Relaxed structures from a DFT study of NH3 adsorbed on GaN(10-10), with one F on each top Ga and one H on each top N

They can include metastable forms and reference structures, such as a clean host or a free molecule. Learned potentials proposed many of the starting structures, and made any amorphous part.

A slab (F12Ga48H15N49), relaxed in r2SCAN+rVV10 with the first 60 atoms held:
124
Lattice="10.8451 0 0 -4.9375 9.0948 0 0 0 29" pbc="T T F"
F 1.775 0.061 5
F 4.566 1.577 5.001
F 7.358 3.093 5.001
F -0.695 4.609 5
F 2.098 6.124 5
F 4.889 7.641 5
H 8.356 1.256 5.646
H 0.303 2.772 5.646
H 3.095 4.287 5.646
H 5.887 5.803 5.646
H -2.166 7.319 5.646
H 0.626 8.835 5.646
Ga 1.409 0.735 6.594
N 8.537 0.923 6.599
Ga 4.201 2.25 6.594
N 0.484 2.439 6.599
Ga 6.993 3.766 6.594
N 3.276 3.954 6.599
Ga -1.06 5.282 6.594
N 6.068 5.47 6.599
Ga 1.732 6.798 6.594
N -1.985 6.986 6.599
Ga 4.524 8.314 6.594
N 0.807 8.502 6.599
Ga 6.811 0.772 7.478
N 3.098 0.953 7.52
Ga -1.242 2.288 7.478
N 5.89 2.469 7.52
Ga 1.55 3.803 7.478
N -2.163 3.984 7.52
Ga 4.343 5.319 7.478
N 0.629 5.5 7.52
Ga -3.711 6.835 7.478
N 3.421 7.016 7.52
Ga -0.918 8.351 7.478
N -4.632 8.532 7.52
Ga 0 0 9.345
N 7.122 0.199 9.311
Ga 2.792 1.516 9.345
N -0.931 1.714 9.311
Ga 5.585 3.031 9.345
N 1.862 3.23 9.311
Ga -2.469 4.547 9.345
N 4.654 4.746 9.312
Ga 0.324 6.063 9.345
N -3.399 6.262 9.311
Ga 3.116 7.579 9.345
N -0.607 7.777 9.311
Ga 5.423 0 10.237
Ga 8.214 1.516 10.238
Ga 0.162 3.032 10.237
Ga 2.954 4.548 10.237
Ga 5.746 6.063 10.238
Ga -2.307 7.579 10.237
N 1.7 0.198 10.264
N 4.492 1.714 10.264
N 7.284 3.23 10.265
N -0.769 4.745 10.264
N 2.023 6.261 10.264
N 4.816 7.777 10.264
Ga 1.399 0.759 12.096
N 8.519 0.956 12.071
Ga 4.186 2.273 12.098
N 0.467 2.472 12.07
Ga 6.979 3.789 12.095
N 3.258 3.987 12.07
Ga -1.072 5.305 12.095
N 6.049 5.501 12.068
Ga 1.718 6.821 12.094
N -2.001 7.019 12.069
Ga 4.509 8.337 12.093
N 0.79 8.536 12.069
Ga 6.819 0.76 12.988
N 3.095 0.961 13.028
Ga -1.232 2.273 12.989
N 5.888 2.472 13.024
Ga 1.559 3.788 12.991
N 8.68 3.984 13.017
Ga 4.349 5.306 12.988
N 0.629 5.502 13.018
Ga -3.705 6.823 12.982
N 3.417 7.018 13.018
Ga -0.913 8.343 12.986
N 6.208 8.534 13.007
Ga 0.004 0.011 14.841
N 7.127 0.199 14.817
N -0.921 1.712 14.819
N 1.863 3.228 14.821
Ga 8.365 4.562 14.844
N 4.656 4.743 14.816
Ga 0.315 6.082 14.845
N 7.444 6.252 14.803
Ga 3.104 7.594 14.847
N -0.6 7.777 14.808
Ga 2.775 1.525 14.874
Ga 5.575 3.046 14.855
N 1.718 0.157 15.71
Ga 8.234 1.494 15.736
N 4.511 1.684 15.736
Ga 0.169 3.025 15.737
N 7.303 3.197 15.735
Ga 2.965 4.527 15.74
N -0.759 4.727 15.709
Ga 5.758 6.05 15.727
N 2.039 6.23 15.73
Ga -2.3 7.558 15.719
N 4.829 7.748 15.71
Ga 0.495 9.075 15.734
H 1.45 0.295 16.717
H 4.334 2.015 16.689
H 7.129 3.528 16.69
H -0.933 5.049 16.667
H 1.856 6.565 16.682
H 4.673 8.079 16.666
F 8.612 0.847 17.35
F 3.346 3.869 17.34
F -1.925 6.888 17.319
F 0.871 8.424 17.338
F 0.451 2.553 17.414
F 6.108 5.451 17.358
N -4.286 8.959 18.364
H 10.583 0.3 18.455
H -4.333 8.011 18.726
H 1.268 0.383 18.979

A slab (F12Ga48H15N49), relaxed in r2SCAN+rVV10 with the first 60 atoms held:
124
Lattice="10.8451 0 0 -4.9375 9.0948 0 0 0 29" pbc="T T F"
F 1.775 0.061 5
F 4.566 1.577 5.001
F 7.358 3.093 5.001
F -0.695 4.609 5
F 2.098 6.124 5
F 4.889 7.641 5
H 8.356 1.256 5.646
H 0.303 2.772 5.646
H 3.095 4.287 5.646
H 5.887 5.803 5.646
H -2.166 7.319 5.646
H 0.626 8.835 5.646
Ga 1.409 0.735 6.594
N 8.537 0.923 6.599
Ga 4.201 2.25 6.594
N 0.484 2.439 6.599
Ga 6.993 3.766 6.594
N 3.276 3.954 6.599
Ga -1.06 5.282 6.594
N 6.068 5.47 6.599
Ga 1.732 6.798 6.594
N -1.985 6.986 6.599
Ga 4.524 8.314 6.594
N 0.807 8.502 6.599
Ga 6.811 0.772 7.478
N 3.098 0.953 7.52
Ga -1.242 2.288 7.478
N 5.89 2.469 7.52
Ga 1.55 3.803 7.478
N -2.163 3.984 7.52
Ga 4.343 5.319 7.478
N 0.629 5.5 7.52
Ga -3.711 6.835 7.478
N 3.421 7.016 7.52
Ga -0.918 8.351 7.478
N -4.632 8.532 7.52
Ga 0 0 9.345
N 7.122 0.199 9.311
Ga 2.792 1.516 9.345
N -0.931 1.714 9.311
Ga 5.585 3.031 9.345
N 1.862 3.23 9.311
Ga -2.469 4.547 9.345
N 4.654 4.746 9.312
Ga 0.324 6.063 9.345
N -3.399 6.262 9.311
Ga 3.116 7.579 9.345
N -0.607 7.777 9.311
Ga 5.423 0 10.237
Ga 8.214 1.516 10.238
Ga 0.162 3.032 10.237
Ga 2.954 4.548 10.237
Ga 5.746 6.063 10.238
Ga -2.307 7.579 10.237
N 1.7 0.198 10.264
N 4.492 1.714 10.264
N 7.284 3.23 10.265
N -0.769 4.745 10.264
N 2.023 6.261 10.264
N 4.816 7.777 10.264
Ga 1.394 0.757 12.096
N 8.519 0.955 12.071
Ga 4.189 2.276 12.093
N 0.465 2.47 12.07
Ga 6.981 3.791 12.095
N 3.257 3.988 12.071
Ga -1.073 5.305 12.095
N 6.048 5.503 12.07
Ga 1.72 6.822 12.095
N -2.004 7.018 12.069
Ga 4.513 8.338 12.098
N 0.792 8.535 12.067
Ga 6.819 0.758 12.988
N 3.099 0.958 13.008
Ga -1.234 2.272 12.991
N 5.89 2.473 13.019
Ga 1.557 3.787 12.989
N 8.68 3.985 13.017
Ga 4.348 5.306 12.988
N 0.63 5.502 13.016
Ga 7.137 6.827 12.986
N 3.419 7.019 13.023
Ga -0.911 8.34 12.981
N 6.208 8.539 13.028
N 7.123 0.195 14.815
Ga 2.78 1.518 14.841
N -0.929 1.712 14.82
Ga 5.578 3.05 14.847
N 1.858 3.221 14.819
Ga 8.364 4.565 14.844
N 4.65 4.742 14.817
Ga 0.317 6.082 14.843
N 7.441 6.256 14.807
N -0.598 7.774 14.802
Ga 0.002 0.019 14.874
Ga 3.108 7.595 14.854
N 1.725 0.161 15.71
Ga 8.226 1.495 15.739
N 4.509 1.687 15.71
Ga 0.162 3.023 15.736
N 7.302 3.2 15.73
Ga 2.961 4.519 15.736
N -0.758 4.729 15.707
Ga 5.757 6.045 15.734
N 2.04 6.228 15.735
Ga -2.294 7.562 15.718
N 4.83 7.746 15.735
Ga 0.49 9.078 15.727
H 1.753 0.46 16.72
H 4.318 2 16.666
H 7.121 3.536 16.682
H -0.934 5.048 16.665
H 1.857 6.555 16.689
H 4.648 8.074 16.689
F 8.57 0.815 17.339
F 3.295 3.847 17.349
F 6.097 5.373 17.338
F -1.94 6.88 17.318
F 0.398 2.54 17.416
F 0.803 8.455 17.356
N 2.507 0.896 18.373
H 2.663 1.897 18.454
H 3.308 0.404 18.755
H 1.717 0.691 18.973

A slab (F12Ga48H15N49), relaxed in r2SCAN+rVV10 with the first 60 atoms held:
124
Lattice="10.8451 0 0 -4.9375 9.0948 0 0 0 29" pbc="T T F"
F 1.775 0.061 5
F 4.566 1.577 5.001
F 7.358 3.093 5.001
F -0.695 4.609 5
F 2.098 6.124 5
F 4.889 7.641 5
H 8.356 1.256 5.646
H 0.303 2.772 5.646
H 3.095 4.287 5.646
H 5.887 5.803 5.646
H -2.166 7.319 5.646
H 0.626 8.835 5.646
Ga 1.409 0.735 6.594
N 8.537 0.923 6.599
Ga 4.201 2.25 6.594
N 0.484 2.439 6.599
Ga 6.993 3.766 6.594
N 3.276 3.954 6.599
Ga -1.06 5.282 6.594
N 6.068 5.47 6.599
Ga 1.732 6.798 6.594
N -1.985 6.986 6.599
Ga 4.524 8.314 6.594
N 0.807 8.502 6.599
Ga 6.811 0.772 7.478
N 3.098 0.953 7.52
Ga -1.242 2.288 7.478
N 5.89 2.469 7.52
Ga 1.55 3.803 7.478
N -2.163 3.984 7.52
Ga 4.343 5.319 7.478
N 0.629 5.5 7.52
Ga -3.711 6.835 7.478
N 3.421 7.016 7.52
Ga -0.918 8.351 7.478
N -4.632 8.532 7.52
Ga 0 0 9.345
N 7.122 0.199 9.311
Ga 2.792 1.516 9.345
N -0.931 1.714 9.311
Ga 5.585 3.031 9.345
N 1.862 3.23 9.311
Ga -2.469 4.547 9.345
N 4.654 4.746 9.312
Ga 0.324 6.063 9.345
N -3.399 6.262 9.311
Ga 3.116 7.579 9.345
N -0.607 7.777 9.311
Ga 5.423 0 10.237
Ga 8.214 1.516 10.238
Ga 0.162 3.032 10.237
Ga 2.954 4.548 10.237
Ga 5.746 6.063 10.238
Ga -2.307 7.579 10.237
N 1.7 0.198 10.264
N 4.492 1.714 10.264
N 7.284 3.23 10.265
N -0.769 4.745 10.264
N 2.023 6.261 10.264
N 4.816 7.777 10.264
Ga 1.399 0.759 12.096
N 8.519 0.956 12.071
Ga 4.186 2.273 12.098
N 0.467 2.472 12.07
Ga 6.979 3.789 12.095
N 3.258 3.987 12.07
Ga -1.072 5.305 12.095
N 6.049 5.501 12.068
Ga 1.718 6.822 12.094
N -2.001 7.019 12.069
Ga 4.509 8.337 12.093
N 0.791 8.536 12.07
Ga 6.819 0.76 12.988
N 3.095 0.961 13.028
Ga -1.232 2.273 12.989
N 5.888 2.472 13.024
Ga 1.559 3.788 12.991
N 8.68 3.984 13.017
Ga 4.349 5.306 12.988
N 0.629 5.502 13.017
Ga -3.705 6.823 12.981
N 3.417 7.018 13.019
Ga -0.913 8.344 12.986
N 6.208 8.534 13.008
Ga 0.004 0.012 14.841
N 7.127 0.2 14.817
N -0.921 1.712 14.819
N 1.863 3.228 14.821
Ga 8.365 4.563 14.844
N 4.656 4.743 14.816
Ga 0.316 6.083 14.845
N 7.444 6.252 14.803
Ga 3.104 7.594 14.848
N -0.6 7.778 14.808
Ga 2.775 1.524 14.874
Ga 5.575 3.046 14.855
N 1.718 0.157 15.71
Ga 8.234 1.494 15.737
N 4.511 1.685 15.736
Ga 0.169 3.026 15.736
N 7.303 3.197 15.735
Ga 2.965 4.527 15.74
N -0.76 4.728 15.708
Ga 5.758 6.05 15.727
N 2.04 6.23 15.73
Ga -2.299 7.559 15.719
N 4.829 7.748 15.71
Ga 0.495 9.076 15.734
H 1.45 0.295 16.719
H 4.334 2.016 16.689
H 7.129 3.529 16.689
H -0.933 5.05 16.666
H 1.856 6.565 16.682
H 4.673 8.079 16.666
F 8.614 0.848 17.35
F 3.347 3.869 17.34
F -1.925 6.89 17.319
F 0.872 8.424 17.338
F 0.448 2.563 17.416
F 6.109 5.449 17.358
N -4.274 8.985 18.366
H 10.591 0.318 18.451
H -4.311 8.043 18.739
H 1.274 0.426 18.973
